Relaxed surfaces of SeSr2LiAs (P63/mmc)

Miller indices refer to the conventional cell with roughly a = 4.4 Å, c = 15.1 Å. A slab's termination, or an adsorbate's site, needn't be the most stable one. Unless it was free, the lattice is the bulk crystal's, which may come from another functional.

A (20-21) slab (12 As, 12 Li, 12 Se and 24 Sr atoms), relaxed in r2SCAN+rVV10 with the first 39 atoms held:
60
Lattice="4.448 0 0 2.224 30.8981 0 0 0 31.6435" pbc="T T F"
Se 2.224 14.729 12
Sr 4.448 5.203 12.097
Sr 4.448 28.337 12.415
As 4.448 10.766 12.796
Se 2.224 22.333 12.955
As 2.224 3.002 13.114
Li 2.224 26.135 13.433
Sr 4.448 16.33 13.495
Sr 2.224 8.565 13.814
Se 2.224 29.938 13.911
Sr 4.448 20.412 14.008
Sr 2.224 12.648 14.326
Li 4.448 2.842 14.388
As 4.448 25.975 14.707
Se 4.448 6.644 14.866
As 2.224 18.211 15.025
Li 4.448 10.446 15.344
Sr 2.224 0.64 15.406
Sr 2.224 23.774 15.725
Se 4.448 14.248 15.822
Sr 2.224 4.723 15.919
Sr 2.224 27.857 16.237
Li 4.448 18.051 16.299
As 2.224 10.286 16.618
Se 4.448 21.853 16.777
As 4.448 2.522 16.936
Sr 2.224 15.849 17.317
Li 4.448 25.655 17.255
Sr 4.448 8.085 17.636
Se 4.448 29.457 17.733
Sr 2.224 19.932 17.83
Sr 4.448 12.167 18.148
Li 2.224 2.362 18.21
As 2.224 25.495 18.529
Se 2.224 6.164 18.688
As 4.448 17.731 18.847
Sr 4.448 0.16 19.228
Sr 4.448 23.294 19.547
Se 2.224 13.768 19.644
Li 4.448 11.385 7.77
Sr 2.224 28.893 8.933
As 2.224 11.228 9.014
Li 4.448 26.187 9.569
Sr 4.448 9.05 10.084
Se 4.448 30.488 10.073
Sr 4.448 13.095 10.585
As 2.224 26.431 10.778
Se 2.224 7.084 11.033
Li 2.224 10.933 11.539
Sr 4.448 1.142 11.716
Sr 4.448 24.198 12.113
Sr 4.448 4.227 19.667
Li 2.224 17.598 20.114
Se 2.224 21.34 20.59
As 2.224 2.079 20.739
Sr 4.448 15.411 21.065
Sr 4.448 19.449 21.581
Li 4.448 1.924 22.004
As 2.224 17.243 22.632
Li 4.448 17.091 23.885

A (10-12) slab (6 As, 6 Li, 6 Se and 12 Sr atoms), relaxed in r2SCAN+rVV10:
30
Lattice="4.448 0 0 0 17.1557 0 0 0 25.7254" pbc="T T F"
Li 0 10.545 7.83
Sr 0 16.345 8.263
As 2.224 9.631 8.876
Sr 0 7.382 9.099
Se 2.224 5.118 9.367
Se 0 13.74 9.386
As 2.224 0.594 9.825
Sr 0 3.076 9.793
Sr 0 11.019 10.861
Li 0 0.046 11.204
Li 2.224 8.609 11.194
Sr 2.224 14.619 11.316
As 0 7.925 12.324
Sr 2.224 5.589 12.413
Se 0 3.388 12.863
Se 2.224 11.966 12.863
Sr 2.224 1.188 13.313
As 0 16.007 13.401
Sr 2.224 9.313 14.409
Li 0 6.73 14.521
Li 2.224 15.323 14.531
Sr 0 12.914 14.865
Sr 0 3.7 15.933
As 2.224 6.182 15.901
Se 0 10.193 16.34
Se 2.224 1.658 16.359
Sr 0 16.55 16.626
As 2.224 14.301 16.85
Sr 0 7.587 17.462
Li 0 13.388 17.895

A (11-28) slab (16 As, 16 Li, 16 Se and 32 Sr atoms), relaxed in r2SCAN+rVV10:
80
Lattice="7.7041 0 0 0 23.4843 0 0 0 25.7754" pbc="T T F"
Li 3.899 3.985 7.745
Li 3.805 15.727 7.745
Se 3.734 10.064 7.797
Se 3.97 21.806 7.797
Sr 2.765 1.1 7.859
As 1.483 4.275 7.87
Sr 4.939 12.842 7.859
As 6.221 16.017 7.87
Sr 2.404 7.275 8.027
Sr 5.3 19.017 8.027
Li 0.006 2.507 8.948
Li 7.699 14.249 8.948
As 5.188 2.504 9.285
Se 0.007 8.378 9.344
Sr 1.341 11.164 9.256
As 2.516 14.246 9.285
Se 7.697 20.12 9.344
Sr 6.363 22.906 9.256
Sr 6.642 5.486 9.436
Sr 1.062 17.228 9.436
Sr 5.121 9.522 10.499
Sr 2.583 21.264 10.499
As 1.28 0.798 10.614
Se 3.923 6.682 10.647
As 6.424 12.54 10.614
Se 3.781 18.424 10.647
Li 3.87 0.861 10.815
Sr 2.59 3.877 10.776
Li 3.834 12.603 10.815
Sr 5.114 15.619 10.776
Sr 1.321 7.862 12.079
Li 7.69 10.829 12.145
Sr 6.383 19.605 12.079
Li 0.014 22.571 12.145
Sr 6.468 2.169 12.249
Se 0.02 5.034 12.229
As 2.552 10.884 12.185
Sr 1.236 13.911 12.249
Se 7.684 16.776 12.229
As 5.153 22.626 12.185
Se 3.832 3.286 13.546
Sr 5.088 6.151 13.527
Se 3.872 15.028 13.546
Sr 2.616 17.893 13.527
Li 3.838 9.234 13.63
As 6.404 9.179 13.59
As 1.3 20.921 13.59
Li 3.866 20.976 13.63
Sr 2.531 0.458 13.696
Sr 5.173 12.2 13.696
Sr 1.262 4.443 14.999
Li 7.686 7.459 14.96
Sr 6.443 16.186 14.999
Li 0.018 19.201 14.96
Se 7.633 1.639 15.129
Se 0.071 13.381 15.129
As 2.572 7.523 15.161
As 5.132 19.265 15.161
Sr 1.269 10.54 15.276
Sr 6.435 22.282 15.276
Sr 4.914 2.835 16.339
Sr 2.79 14.577 16.339
Se 3.859 11.685 16.431
Se 3.845 23.427 16.431
As 6.368 5.817 16.49
Sr 5.193 8.898 16.52
As 1.336 17.559 16.49
Sr 2.511 20.641 16.52
Li 3.846 5.813 16.828
Li 3.858 17.555 16.828
Sr 1.448 1.046 17.749
Sr 6.256 12.788 17.749
As 2.369 4.045 17.905
Sr 1.087 7.22 17.916
As 5.335 15.787 17.905
Sr 6.617 18.962 17.916
Li 7.657 4.335 18.031
Se 7.586 9.998 17.978
Li 0.047 16.078 18.031
Se 0.118 21.74 17.978

A (11-20) slab (10 As, 10 Li, 10 Se and 20 Sr atoms), relaxed in r2SCAN+rVV10:
50
Lattice="7.7041 0 0 0 15.3285 0 0 0 24.2959" pbc="T T F"
Li 6.296 5.491 6.66
Li 1.421 13.156 6.66
Se 7.548 7.477 7.519
Se 0.169 15.142 7.519
As 4.785 3.883 7.689
As 2.932 11.547 7.689
Sr 2.48 1.839 7.849
Sr 5.237 9.503 7.849
Sr 2.415 5.838 7.919
Sr 5.302 13.502 7.919
Sr 6.474 1.868 9.631
Sr 1.243 9.533 9.631
Se 3.907 0.05 9.854
As 1.259 3.81 9.937
Sr 6.377 5.827 9.92
Se 3.81 7.714 9.854
As 6.458 11.474 9.937
Sr 1.34 13.492 9.92
Li 3.815 3.801 9.986
Li 3.901 11.465 9.986
Sr 2.541 1.744 12.122
As 5.126 3.825 12.117
Li 7.653 3.825 12.117
Sr 2.541 5.905 12.112
Se 0.006 7.657 12.117
Sr 5.175 9.408 12.122
Li 0.064 11.489 12.117
As 2.59 11.489 12.117
Sr 5.175 13.569 12.112
Se 0.006 15.321 12.117
Li 3.815 3.848 14.247
Li 3.901 11.513 14.247
Sr 6.377 1.822 14.314
As 1.259 3.839 14.297
Sr 1.34 9.486 14.314
As 6.458 11.504 14.297
Se 3.907 7.599 14.379
Se 3.81 15.264 14.379
Sr 6.474 5.781 14.603
Sr 1.243 13.445 14.603
Sr 2.415 1.811 16.315
Sr 5.302 9.475 16.315
Sr 2.48 5.811 16.385
Sr 5.237 13.475 16.385
As 4.785 3.766 16.545
As 2.932 11.43 16.545
Se 7.548 0.172 16.715
Se 0.169 7.836 16.715
Li 6.296 2.158 17.574
Li 1.421 9.822 17.574
